Relaxed structures from a DFT study of interstitial Mn in SiC (P63mc)

They can include metastable forms and reference structures, such as a clean host or a free molecule. Learned potentials proposed many of the starting structures, and made any amorphous part.

A periodic cell (C48MnSi48, charge +2, net moment 1 μB), relaxed in HSE06:
97
Lattice="0 0 10.0772 9.2335 5.3309 0 0 10.6619 0" pbc="T T T"
Si 0.006 5.322 0
Si 3.087 5.322 0
Si 6.165 5.327 0
Si 4.622 7.989 0
Si 6.162 10.658 0
Si 7.705 13.32 0
C 1.545 2.639 1.924
C 0.002 5.305 1.893
C 3.09 5.305 1.893
C 6.178 5.337 1.893
C 1.545 7.892 1.855
C 4.605 7.994 1.893
C 7.617 8.037 1.855
C 0.024 10.665 1.924
C 3.068 10.664 1.924
C 6.149 10.668 1.892
C 7.72 13.327 1.893
C 4.708 13.369 1.854
Si 9.077 7.194 2.444
Si 1.545 9.579 2.444
Si 3.247 12.525 2.443
Si 1.545 4.442 2.543
Si 4.644 4.464 2.526
Si 3.098 7.068 2.526
Si 6.126 7.104 2.526
Si 4.629 9.762 2.543
Si 7.68 9.794 2.526
Si 6.197 12.435 2.526
Si 9.225 12.399 2.526
Si 7.695 15.094 2.543
Mn 1.546 11.544 3.273
C 0.016 1.764 4.418
C 4.62 4.433 4.416
C 1.546 4.452 4.427
C 0.007 7.105 4.417
C 3.085 7.106 4.417
C 6.166 7.098 4.417
C 1.546 9.777 4.418
C 4.638 9.758 4.427
C 7.705 9.764 4.416
C 3.075 12.426 4.42
C 6.159 12.429 4.416
C 7.687 15.089 4.427
Si 1.546 7.978 5.047
Si 7.692 7.995 5.047
Si 4.634 13.326 5.048
Si 1.546 2.719 5.092
Si 0.002 5.33 5.053
Si 3.09 5.331 5.052
Si 6.154 5.325 5.052
Si 4.628 7.982 5.053
Si 3.138 10.625 5.092
Si 6.172 10.656 5.052
Si 7.698 13.312 5.052
Si 9.188 15.956 5.093
C 0.005 5.323 6.934
C 3.089 5.323 6.933
C 6.163 5.327 6.933
C 1.546 7.994 6.929
C 4.622 7.987 6.934
C 7.706 7.987 6.929
C 6.164 10.658 6.933
C 4.62 13.318 6.93
C 7.705 13.318 6.933
C 1.547 2.661 6.951
C 0.006 10.654 6.95
C 3.088 10.653 6.95
Si 0.004 3.552 7.57
Si 3.09 3.552 7.57
Si 1.548 6.206 7.554
Si 4.625 6.213 7.567
Si 7.697 6.213 7.57
Si 0.006 8.872 7.57
Si 3.089 8.872 7.57
Si 6.158 8.881 7.554
Si 1.548 11.544 7.566
Si 4.631 11.544 7.57
Si 7.703 11.544 7.567
Si 6.17 14.212 7.554
C 1.548 6.198 9.444
C 6.152 8.886 9.444
C 6.177 14.217 9.444
C 0.008 3.544 9.466
C 3.088 3.544 9.466
C 4.626 6.213 9.462
C 7.706 6.216 9.466
C 0.013 8.88 9.466
C 3.083 8.88 9.466
C 1.548 11.544 9.46
C 4.623 11.547 9.466
C 7.704 11.544 9.462
Si 1.547 7.965 10.043
Si 7.681 8.002 10.043
Si 4.646 13.333 10.042
Si 1.547 2.65 10.072
Si 0.016 10.66 10.072
Si 3.078 10.659 10.072

A periodic cell (C48MnSi48, charge +1), relaxed in HSE06:
97
Lattice="0 0 10.0772 9.2335 5.3309 0 0 10.6619 0" pbc="T T T"
Si 1.531 2.651 0.021
Si 3.072 5.321 0.014
Si 6.151 5.328 0.014
Si 4.605 7.99 0.014
Si 0 10.66 0.021
Si 3.063 10.659 0.021
Si 6.145 10.659 0.014
Si 9.224 10.651 0.014
Si 7.691 13.321 0.014
C 1.53 2.648 1.933
C 3.074 5.308 1.906
C 6.16 5.336 1.905
C 1.53 7.901 1.868
C 4.592 7.992 1.905
C 7.609 8.033 1.869
C 9.22 10.639 1.905
C 0.001 10.661 1.932
C 3.06 10.66 1.933
C 6.136 10.667 1.905
C 7.703 13.325 1.906
C 4.685 13.365 1.868
Si 4.627 4.46 2.538
Si 3.079 7.072 2.538
Si 6.115 7.105 2.538
Si 9.072 7.189 2.489
Si 1.53 9.59 2.49
Si 7.665 9.79 2.538
Si 6.177 12.436 2.538
Si 9.212 12.402 2.538
Si 3.222 12.52 2.492
Si 1.529 4.435 2.552
Si 4.607 9.766 2.552
Si 7.687 15.098 2.552
Mn 1.53 11.544 3.252
C 1.531 4.446 4.438
C 4.61 4.436 4.43
C 3.069 7.101 4.43
C 6.146 7.103 4.43
C 9.207 7.112 4.442
C 1.531 9.745 4.442
C 4.618 9.762 4.438
C 7.685 9.767 4.43
C 3.088 12.443 4.444
C 6.148 12.433 4.43
C 9.226 12.431 4.43
C 7.678 15.092 4.438
Si 1.532 2.695 5.084
Si 3.075 5.326 5.061
Si 6.144 5.328 5.061
Si 1.531 7.981 5.061
Si 4.608 7.985 5.061
Si 7.679 7.994 5.061
Si 3.102 10.638 5.083
Si 6.152 10.658 5.061
Si 9.221 10.657 5.061
Si 4.618 13.326 5.062
Si 7.688 13.316 5.061
Si 9.195 15.969 5.083
C 3.074 5.321 6.945
C 6.149 5.328 6.945
C 1.532 7.987 6.946
C 4.605 7.988 6.945
C 7.685 7.991 6.946
C 6.148 10.659 6.945
C 9.223 10.652 6.945
C 4.612 13.322 6.947
C 7.691 13.319 6.945
C 1.531 2.659 6.956
C 3.07 10.655 6.956
C 9.227 15.987 6.955
Si 3.074 3.549 7.58
Si 1.532 6.204 7.569
Si 4.61 6.213 7.578
Si 7.686 6.215 7.579
Si 3.071 8.876 7.579
Si 6.141 8.883 7.568
Si 9.224 8.88 7.58
Si 1.533 11.544 7.58
Si 4.612 11.546 7.58
Si 7.688 11.544 7.578
Si 6.156 14.214 7.569
Si 9.227 14.207 7.579
C 3.071 3.544 9.476
C 1.532 6.198 9.459
C 4.61 6.213 9.473
C 7.691 6.215 9.475
C 3.068 8.88 9.476
C 6.136 8.886 9.459
C 9.226 8.875 9.476
C 1.533 11.544 9.475
C 4.607 11.546 9.476
C 7.688 11.544 9.473
C 6.162 14.217 9.459
C 9.23 14.211 9.475
Si 1.531 7.968 10.061
Si 7.668 8.001 10.061
Si 4.628 13.331 10.061

A periodic cell (C48MnSi48, net moment 3 μB), relaxed in HSE06:
97
Lattice="0 0 10.0772 9.2335 5.3309 0 0 10.6619 0" pbc="T T T"
Si 4.604 2.66 0.013
Si 3.076 5.349 0.016
Si 6.13 5.326 0.012
Si 1.536 8.002 0.011
Si 4.623 7.987 0.018
Si 7.687 8 0.009
Si 3.184 10.603 0
Si 6.167 10.657 0.018
Si 9.226 10.68 0.018
Si 7.676 13.315 0.011
Mn 1.508 11.531 1.24
C 4.627 2.671 1.896
C 1.524 2.772 1.923
C 0.006 5.345 1.904
C 3.086 5.345 1.901
C 6.151 5.324 1.9
C 9.155 5.301 1.89
C 1.541 7.972 1.897
C 4.633 7.985 1.904
C 7.666 8.014 1.896
C 3.193 10.587 1.942
C 6.178 10.659 1.902
C 7.689 13.321 1.899
Si 4.61 4.444 2.53
Si 1.548 4.477 2.543
Si 3.092 7.11 2.53
Si 6.149 7.094 2.53
Si 4.662 9.753 2.547
Si 7.705 9.787 2.53
Si 6.154 12.429 2.53
Si 9.224 12.441 2.53
Si 7.672 15.087 2.538
Si 9.167 7.185 2.596
Si 1.595 9.697 2.589
Si 3.122 12.442 2.561
C 3.077 1.776 4.437
C 4.611 4.441 4.423
C 1.539 4.462 4.433
C 3.083 7.111 4.425
C 6.158 7.102 4.425
C 4.641 9.759 4.437
C 7.702 9.775 4.425
C 6.151 12.433 4.424
C 9.23 12.442 4.426
C 7.681 15.095 4.428
C 9.224 7.114 4.453
C 1.539 9.765 4.45
Si 1.541 2.68 5.044
Si 4.618 2.666 5.048
Si 6.149 5.327 5.048
Si 9.222 5.324 5.042
Si 3.095 10.653 5.04
Si 7.688 13.322 5.047
Si 0.001 5.337 5.053
Si 3.08 5.337 5.051
Si 1.541 7.986 5.055
Si 4.624 7.992 5.054
Si 7.684 8.004 5.059
Si 6.164 10.658 5.053
C 1.536 2.673 6.931
C 4.619 2.667 6.933
C 3.077 5.335 6.936
C 6.146 5.328 6.932
C 9.226 5.327 6.928
C 1.537 7.99 6.935
C 4.617 7.991 6.94
C 7.684 8.001 6.937
C 3.083 10.657 6.927
C 6.158 10.662 6.939
C 9.23 10.667 6.938
C 7.687 13.322 6.931
Si 7.68 6.223 7.548
Si 1.541 11.55 7.538
Si 9.228 14.204 7.549
Si 3.083 3.559 7.555
Si 6.155 3.554 7.569
Si 1.538 6.217 7.572
Si 4.614 6.219 7.572
Si 3.078 8.878 7.559
Si 6.15 8.888 7.572
Si 9.224 8.891 7.556
Si 4.62 11.552 7.558
Si 7.692 11.55 7.572
C 1.504 0.89 9.392
C 3.094 3.581 9.445
C 7.643 6.231 9.436
C 3.085 8.858 9.45
C 9.205 8.915 9.447
C 4.644 11.555 9.448
C 9.216 14.178 9.438
C 6.147 3.552 9.464
C 1.536 6.224 9.465
C 4.61 6.22 9.463
C 6.152 8.887 9.465
C 7.691 11.55 9.464
Si 1.534 2.788 10.046
Si 9.112 5.271 9.996

A periodic cell (C48MnSi48, charge -1, net moment 2 μB), relaxed in HSE06:
97
Lattice="0 0 10.0772 9.2335 5.3309 0 0 10.6619 0" pbc="T T T"
Si 4.596 2.654 0.013
Si 3.071 5.333 0.017
Si 6.141 5.325 0.011
Si 1.536 8.004 0.014
Si 4.618 7.992 0.02
Si 7.699 7.991 0.013
Si 6.153 10.656 0.017
Si 9.229 10.667 0.02
Si 7.681 13.318 0.011
Mn 1.461 0.846 1.316
C 4.624 2.671 1.897
C 1.54 2.798 1.937
C 6.145 5.327 1.899
C 9.153 5.284 1.911
C 0.001 5.353 1.905
C 3.089 5.351 1.902
C 1.544 7.966 1.901
C 4.635 7.987 1.905
C 7.669 8.018 1.9
C 3.194 10.598 1.938
C 6.178 10.661 1.901
C 7.685 13.321 1.899
Si 4.606 4.443 2.527
Si 7.672 4.43 2.528
Si 1.546 4.48 2.533
Si 3.095 7.111 2.53
Si 6.154 7.098 2.529
Si 4.652 9.763 2.533
Si 7.706 9.788 2.529
Si 6.15 12.43 2.527
Si 9.223 12.444 2.53
Si 3.101 1.79 2.555
Si 9.194 7.206 2.587
Si 1.603 9.694 2.585
C 3.079 1.778 4.436
C 4.61 4.442 4.424
C 7.68 4.435 4.421
C 1.539 4.477 4.428
C 3.084 7.113 4.428
C 6.16 7.102 4.427
C 4.646 9.757 4.428
C 7.702 9.777 4.427
C 6.152 12.434 4.424
C 9.23 12.447 4.428
C 9.224 7.121 4.451
C 1.544 9.761 4.45
Si 1.542 2.689 5.03
Si 4.615 2.665 5.049
Si 6.151 5.326 5.047
Si 9.226 5.327 5.03
Si 3.099 10.653 5.029
Si 7.687 13.327 5.046
Si 0.003 5.341 5.054
Si 3.078 5.338 5.053
Si 1.543 7.989 5.06
Si 4.626 7.995 5.054
Si 7.689 8.004 5.06
Si 6.162 10.659 5.052
C 1.537 2.677 6.909
C 4.616 2.665 6.934
C 3.078 5.333 6.939
C 6.149 5.327 6.932
C 9.227 5.327 6.912
C 1.539 7.987 6.94
C 4.617 7.99 6.942
C 7.686 8.002 6.94
C 3.086 10.655 6.908
C 6.156 10.661 6.939
C 9.228 10.666 6.942
C 7.688 13.323 6.932
Si 1.545 0.892 7.531
Si 0.001 3.553 7.564
Si 3.074 3.552 7.563
Si 6.152 3.552 7.57
Si 1.538 6.215 7.577
Si 4.615 6.216 7.574
Si 7.689 6.22 7.551
Si 3.077 8.887 7.564
Si 6.151 8.887 7.577
Si 4.612 11.549 7.563
Si 7.69 11.55 7.574
Si 9.231 14.211 7.551
C 1.525 0.881 9.334
C 7.66 6.223 9.438
C 9.219 14.185 9.438
C 6.146 3.549 9.465
C 3.08 3.562 9.454
C 1.536 6.222 9.468
C 4.61 6.217 9.465
C 3.081 8.866 9.455
C 6.155 8.882 9.468
C 9.218 8.898 9.455
C 4.624 11.548 9.454
C 7.689 11.547 9.465
Si 9.183 5.302 9.977
Si 1.53 2.7 10.068
Si 3.102 10.639 10.07

A periodic cell (C48MnSi48, charge -2, net moment 1 μB), relaxed in HSE06:
97
Lattice="0 0 10.0772 9.2335 5.3309 0 0 10.6619 0" pbc="T T T"
Si 4.594 2.653 0.019
Si 0.003 5.335 0.022
Si 3.074 5.336 0.021
Si 6.151 5.329 0.019
Si 1.54 8.018 0.02
Si 4.621 7.999 0.022
Si 7.713 7.988 0.02
Si 6.157 10.657 0.021
Si 7.69 13.326 0.019
Mn 1.51 0.874 1.291
C 4.62 2.668 1.904
C 1.531 2.806 1.928
C 6.135 5.324 1.906
C 0.001 5.359 1.906
C 3.084 5.357 1.906
C 1.542 7.987 1.907
C 4.641 7.985 1.906
C 7.687 8.004 1.907
C 3.196 10.587 1.931
C 6.181 10.654 1.906
C 7.678 13.313 1.905
C 9.122 15.926 1.881
Si 4.598 4.442 2.528
Si 7.674 4.431 2.519
Si 1.541 4.473 2.527
Si 3.09 7.123 2.527
Si 6.162 7.094 2.527
Si 4.643 9.761 2.527
Si 7.713 9.777 2.527
Si 3.079 12.438 2.544
Si 6.145 12.424 2.528
Si 9.224 12.453 2.527
Si 9.226 7.147 2.576
Si 1.567 9.751 2.575
C 3.078 1.778 4.431
C 4.602 4.441 4.427
C 7.661 4.424 4.42
C 1.536 4.477 4.428
C 3.081 7.117 4.427
C 6.157 7.098 4.428
C 9.222 7.109 4.446
C 1.533 9.765 4.446
C 4.645 9.755 4.428
C 7.704 9.773 4.427
C 6.147 12.428 4.426
C 9.225 12.447 4.428
Si 1.538 2.683 5.023
Si 4.609 2.662 5.047
Si 6.146 5.321 5.049
Si 9.212 5.319 5.023
Si 3.092 10.653 5.023
Si 7.681 13.325 5.049
Si 0.002 5.34 5.053
Si 3.072 5.341 5.052
Si 1.538 7.996 5.054
Si 4.625 7.994 5.053
Si 7.692 7.997 5.054
Si 6.161 10.653 5.052
C 1.536 2.675 6.904
C 4.617 2.666 6.933
C 3.077 5.335 6.939
C 6.146 5.329 6.937
C 9.219 5.324 6.901
C 1.539 7.99 6.936
C 4.617 7.992 6.943
C 7.688 8 6.937
C 3.084 10.655 6.904
C 6.158 10.66 6.939
C 9.229 10.666 6.942
C 7.687 13.321 6.937
Si 1.534 0.886 7.538
Si 3.073 3.55 7.563
Si 0.003 3.55 7.567
Si 6.152 3.552 7.577
Si 1.538 6.219 7.579
Si 4.614 6.218 7.579
Si 7.694 6.219 7.558
Si 3.075 8.89 7.567
Si 6.154 8.885 7.579
Si 4.61 11.549 7.564
Si 7.692 11.549 7.579
Si 9.232 14.216 7.557
C 1.526 0.881 9.322
C 3.091 3.572 9.447
C 7.667 6.227 9.44
C 4.639 11.553 9.448
C 9.226 14.189 9.439
C 6.149 3.551 9.471
C 1.541 6.229 9.471
C 4.615 6.221 9.469
C 3.087 8.874 9.455
C 6.163 8.883 9.471
C 9.228 8.9 9.454
C 7.694 11.549 9.469
Si 9.182 5.302 10.033
Si 1.55 2.691 10.065
Si 3.104 10.661 10.067

A periodic cell (C48MnSi48, charge -3), relaxed in HSE06:
97
Lattice="0 0 10.0772 9.2335 5.3309 0 0 10.6619 0" pbc="T T T"
Si 4.584 2.647 0.022
Si 1.539 2.678 0.002
Si 0.003 5.335 0.022
Si 3.071 5.336 0.022
Si 6.154 5.326 0.021
Si 9.221 5.324 0.005
Si 1.538 8.034 0.023
Si 4.621 7.999 0.022
Si 7.725 7.979 0.022
Si 3.087 10.657 0.002
Si 6.155 10.655 0.022
Si 7.689 13.329 0.022
Mn 1.533 0.886 1.269
C 4.629 2.673 1.903
C 6.125 5.32 1.906
C 3.076 5.36 1.906
C 1.537 7.984 1.903
C 4.641 7.982 1.906
C 7.683 8.002 1.901
C 6.179 10.646 1.907
C 9.232 10.692 1.906
C 7.668 13.308 1.907
C 1.545 2.8 1.95
C 9.111 5.26 1.952
C 3.195 10.6 1.952
Si 3.088 1.785 2.536
Si 4.591 4.443 2.524
Si 7.67 4.43 2.526
Si 1.535 4.461 2.525
Si 3.085 7.128 2.523
Si 6.165 7.088 2.523
Si 9.217 7.111 2.534
Si 1.532 9.759 2.534
Si 4.63 9.762 2.525
Si 7.715 9.77 2.522
Si 6.142 12.418 2.524
Si 9.219 12.457 2.524
C 3.08 1.779 4.431
C 4.601 4.442 4.427
C 7.656 4.421 4.429
C 1.536 4.483 4.427
C 3.081 7.119 4.427
C 6.16 7.096 4.427
C 9.226 7.11 4.429
C 1.536 9.767 4.43
C 4.649 9.751 4.427
C 7.706 9.772 4.426
C 6.146 12.426 4.427
C 9.224 12.45 4.428
Si 1.537 2.683 5.011
Si 4.606 2.66 5.047
Si 9.217 5.322 5.011
Si 1.537 8.006 5.048
Si 7.702 7.991 5.048
Si 6.162 10.65 5.05
Si 3.091 10.652 5.01
Si 0.003 5.342 5.051
Si 3.071 5.343 5.05
Si 6.146 5.32 5.051
Si 4.628 7.994 5.051
Si 7.679 13.326 5.051
C 1.536 2.678 6.894
C 4.617 2.665 6.934
C 3.077 5.336 6.939
C 6.149 5.329 6.94
C 9.222 5.325 6.894
C 1.537 7.993 6.936
C 4.618 7.991 6.94
C 7.691 7.998 6.936
C 3.086 10.654 6.894
C 6.159 10.659 6.939
C 9.229 10.667 6.94
C 7.689 13.322 6.941
Si 1.539 0.889 7.538
Si 0.007 3.549 7.567
Si 3.069 3.548 7.567
Si 6.152 3.552 7.58
Si 1.538 6.222 7.581
Si 4.615 6.218 7.581
Si 7.702 6.215 7.567
Si -0.001 8.895 7.567
Si 3.076 8.894 7.567
Si 6.157 8.882 7.581
Si 4.607 11.546 7.567
Si 7.692 11.549 7.581
C 1.542 0.892 9.307
C 7.677 6.216 9.45
C 9.221 14.203 9.45
C 6.145 3.549 9.471
C 3.084 3.574 9.45
C 1.538 6.234 9.471
C 4.616 6.221 9.47
C 3.091 8.872 9.451
C 6.167 8.878 9.471
C 9.229 8.904 9.451
C 4.636 11.546 9.451
C 7.694 11.55 9.47

A periodic cell (C48MnSi48, net moment 1 μB), relaxed in HSE06:
97
Lattice="0 0 10.0772 9.2335 5.3309 0 0 10.6619 0" pbc="T T T"
Si 1.528 2.644 0.037
Si 3.067 5.316 0.02
Si 6.147 5.331 0.016
Si 4.6 7.992 0.017
Si 9.223 10.646 0.017
Si 3.055 10.661 0.039
Si 6.141 10.657 0.019
Si 7.691 13.317 0.017
Si 9.211 15.978 0.008
C 1.532 2.645 1.944
C 3.068 5.315 1.91
C 6.143 5.338 1.905
C 1.526 7.924 1.87
C 4.594 7.992 1.906
C 7.629 8.019 1.87
C 9.22 10.643 1.907
C 3.058 10.663 1.946
C 6.139 10.659 1.909
C 7.696 13.311 1.905
C 4.686 13.365 1.868
C 9.18 15.96 1.887
Si 3.22 1.859 2.514
Si 7.668 4.426 2.536
Si 4.618 4.459 2.543
Si 3.071 7.085 2.539
Si 6.123 7.108 2.539
Si 9.094 7.13 2.503
Si 1.489 9.638 2.503
Si 7.673 9.776 2.539
Si 6.172 12.429 2.543
Si 9.217 12.408 2.54
Si 1.525 4.427 2.551
Si 4.599 9.767 2.553
Mn 1.583 11.572 3.412
C 1.531 4.44 4.437
C 4.622 4.452 4.434
C 3.069 7.096 4.432
C 6.142 7.112 4.432
C 9.168 7.114 4.447
C 1.512 9.708 4.447
C 4.612 9.765 4.438
C 7.682 9.769 4.432
C 6.169 12.437 4.435
C 9.232 12.422 4.433
C 7.674 15.091 4.431
C 3.175 1.832 4.472
Si 1.552 2.671 5.065
Si 3.076 5.321 5.058
Si 6.151 5.338 5.056
Si 1.533 7.979 5.063
Si 4.603 7.991 5.057
Si 7.679 7.997 5.061
Si 9.224 10.649 5.058
Si 3.09 10.666 5.065
Si 6.148 10.662 5.057
Si 4.65 13.345 5.08
Si 7.7 13.318 5.056
Si 9.198 15.969 5.071
C 1.533 2.654 6.949
C 3.074 5.319 6.946
C 6.149 5.332 6.943
C 4.604 7.99 6.944
C 7.678 7.997 6.949
C 3.067 10.659 6.95
C 6.145 10.66 6.945
C 9.223 10.65 6.945
C 7.694 13.318 6.943
C 1.534 7.979 6.951
C 4.629 13.332 6.968
C 9.223 15.985 6.951
Si 3.076 3.545 7.579
Si 1.532 6.201 7.572
Si 4.609 6.214 7.577
Si 7.684 6.22 7.572
Si 3.068 8.879 7.576
Si 6.139 8.885 7.573
Si 9.225 8.875 7.575
Si 1.529 11.542 7.576
Si 4.61 11.549 7.579
Si 7.688 11.542 7.577
Si 6.166 14.219 7.578
Si 9.23 14.203 7.572
C 3.069 3.54 9.479
C 1.53 6.197 9.463
C 4.604 6.213 9.473
C 7.68 6.219 9.463
C 3.066 8.882 9.475
C 6.134 8.886 9.463
C 9.227 8.873 9.473
C 1.523 11.539 9.476
C 4.602 11.546 9.479
C 7.685 11.54 9.473
C 6.166 14.22 9.465
C 9.227 14.2 9.464
Si 1.529 7.971 10.067
Si 7.67 7.998 10.067
Si 4.628 13.332 10.067

A periodic cell (C48MnSi48, charge +5), relaxed in HSE06:
97
Lattice="0 0 10.0772 9.2335 5.3309 0 0 10.6619 0" pbc="T T T"
Si 3.074 5.347 0.002
Si 6.154 5.347 0.002
Si 4.621 7.999 0.004
Si 6.158 10.665 0.001
Si 9.228 10.68 0.003
Si 7.698 13.333 0.002
C 4.717 2.734 1.843
C 0.006 0.012 1.912
C 3.076 5.327 1.896
C 6.164 5.354 1.894
C 1.534 7.94 1.867
C 4.598 8.011 1.895
C 7.637 8.036 1.867
C 6.142 10.678 1.895
C 9.228 10.651 1.894
C 7.709 13.339 1.895
C 1.533 2.637 1.968
C 3.041 10.686 1.968
Si 3.217 1.868 2.087
Si 9.089 7.144 2.437
Si 1.489 9.644 2.435
Si 7.67 4.439 2.542
Si 1.536 4.483 2.545
Si 4.628 4.491 2.519
Si 3.083 7.1 2.521
Si 6.127 7.12 2.518
Si 4.641 9.765 2.544
Si 7.681 9.798 2.52
Si 6.194 12.439 2.519
Si 9.219 12.422 2.517
Mn 1.818 1.057 3.542
C 0.049 1.735 4.379
C 3.071 1.785 4.423
C 7.673 4.44 4.426
C 1.534 4.488 4.425
C 4.601 4.454 4.41
C 3.08 7.128 4.415
C 6.168 7.108 4.412
C 4.646 9.761 4.424
C 7.705 9.78 4.414
C 1.518 9.851 4.379
C 6.148 12.433 4.41
C 9.231 12.465 4.411
Si 4.708 2.73 5.092
Si 6.15 5.338 5.062
Si 9.151 5.294 5.117
Si 3.083 5.353 5.069
Si 1.537 7.953 5.06
Si 4.627 7.968 5.068
Si 7.645 8.032 5.061
Si 6.169 10.671 5.068
Si 9.205 10.701 5.069
Si 7.688 13.334 5.063
Si 1.383 2.833 5.155
Si 3.137 10.458 5.155
C 4.608 2.67 6.943
C 3.076 5.341 6.938
C 6.15 5.344 6.933
C 1.538 8.019 6.926
C 4.616 7.998 6.939
C 7.705 7.998 6.927
C 6.155 10.67 6.938
C 9.226 10.674 6.939
C 7.694 13.331 6.933
C 1.538 2.671 6.959
C 9.221 5.334 6.954
C 3.073 10.672 6.958
Si 1.517 0.885 7.562
Si 3.083 3.58 7.573
Si 6.177 3.576 7.559
Si 1.536 6.22 7.565
Si 4.617 6.223 7.58
Si 7.679 6.226 7.577
Si 3.082 8.86 7.585
Si 6.147 8.897 7.564
Si 9.206 8.915 7.586
Si 4.634 11.557 7.573
Si 7.689 11.563 7.579
Si 9.224 14.213 7.576
C 1.529 0.892 9.45
C 6.18 3.578 9.439
C 1.536 6.219 9.449
C 6.147 8.897 9.448
C 3.076 3.558 9.471
C 4.613 6.226 9.467
C 7.692 6.234 9.465
C 0.002 8.889 9.465
C 3.073 8.889 9.477
C 9.227 8.893 9.478
C 4.61 11.562 9.47
C 7.689 11.559 9.466
Si 1.526 2.661 10.02
Si 4.659 2.7 9.997
Si 3.06 10.666 10.019
Si 9.222 5.334 10.052
Si 1.528 7.981 10.054
Si 7.668 8.01 10.054

A periodic cell (C48MnSi48, charge +4, net moment 3 μB), relaxed in HSE06:
97
Lattice="0 0 10.0772 9.2335 5.3309 0 0 10.6619 0" pbc="T T T"
C 1.546 7.879 1.847
C 7.606 8.045 1.847
C 4.719 13.375 1.844
C 1.545 2.624 1.934
C 0.003 5.3 1.891
C 3.09 5.302 1.891
C 6.183 5.339 1.891
C 4.602 7.996 1.891
C 0.039 10.673 1.94
C 3.055 10.671 1.934
C 6.147 10.67 1.891
C 7.724 13.33 1.892
Si 9.067 7.202 2.387
Si 1.546 9.566 2.386
Si 3.257 12.531 2.382
Si 1.547 4.453 2.546
Si 4.646 4.468 2.521
Si 3.103 7.066 2.521
Si 6.122 7.103 2.522
Si 4.64 9.758 2.546
Si 7.679 9.8 2.521
Si 6.201 12.434 2.521
Si 9.222 12.395 2.522
Si 7.686 15.088 2.549
Mn 1.545 11.542 3.453
C 0.041 1.752 4.388
C 4.612 4.431 4.41
C 1.546 4.465 4.427
C 0.004 7.111 4.413
C 3.087 7.115 4.413
C 6.17 7.093 4.413
C 1.547 9.805 4.388
C 4.65 9.751 4.427
C 7.715 9.762 4.413
C 3.048 12.41 4.39
C 6.152 12.423 4.41
C 7.675 15.082 4.428
Si 1.544 2.77 5.127
Si 3.093 5.338 5.06
Si 6.145 5.324 5.061
Si 1.544 7.946 5.058
Si 4.631 7.976 5.061
Si 7.662 8.01 5.058
Si 3.181 10.597 5.127
Si 6.179 10.654 5.059
Si 9.232 10.667 5.061
Si 4.658 13.341 5.056
Si 7.692 13.305 5.06
Si 9.143 15.93 5.128
C 0.004 5.325 6.936
C 3.09 5.326 6.935
C 6.161 5.326 6.934
C 1.546 8.001 6.927
C 4.623 7.986 6.935
C 7.713 7.983 6.927
C 6.167 10.657 6.934
C 4.614 13.314 6.925
C 7.702 13.317 6.934
C 1.547 2.661 6.958
C 0.005 10.653 6.958
C 3.088 10.653 6.958
Si 0 3.558 7.574
Si 3.095 3.559 7.574
Si 1.547 6.202 7.555
Si 4.625 6.213 7.574
Si 7.688 6.213 7.575
Si 0.001 8.865 7.575
Si 3.092 8.865 7.574
Si 6.155 8.883 7.554
Si 1.547 11.543 7.564
Si 4.639 11.545 7.574
Si 7.703 11.543 7.574
Si 6.172 14.214 7.555
C 1.548 6.196 9.441
C 6.151 8.887 9.44
C 6.18 14.218 9.44
C 0.008 3.544 9.47
C 3.089 3.544 9.468
C 4.626 6.213 9.465
C 7.708 6.218 9.47
C 0.014 8.88 9.47
C 3.082 8.879 9.47
C 1.549 11.544 9.451
C 4.624 11.548 9.468
C 7.704 11.544 9.464
Si 1.548 2.65 10.047
Si 1.547 7.957 10.031
Si 7.675 8.007 10.031
Si 0.018 10.661 10.049
Si 3.078 10.66 10.047
Si 4.654 13.337 10.029
Si 0.006 5.324 10.075
Si 3.088 5.325 10.075
Si 6.164 5.326 10.074
Si 4.624 7.989 10.075
Si 6.165 10.657 10.074
Si 7.704 13.319 10.075
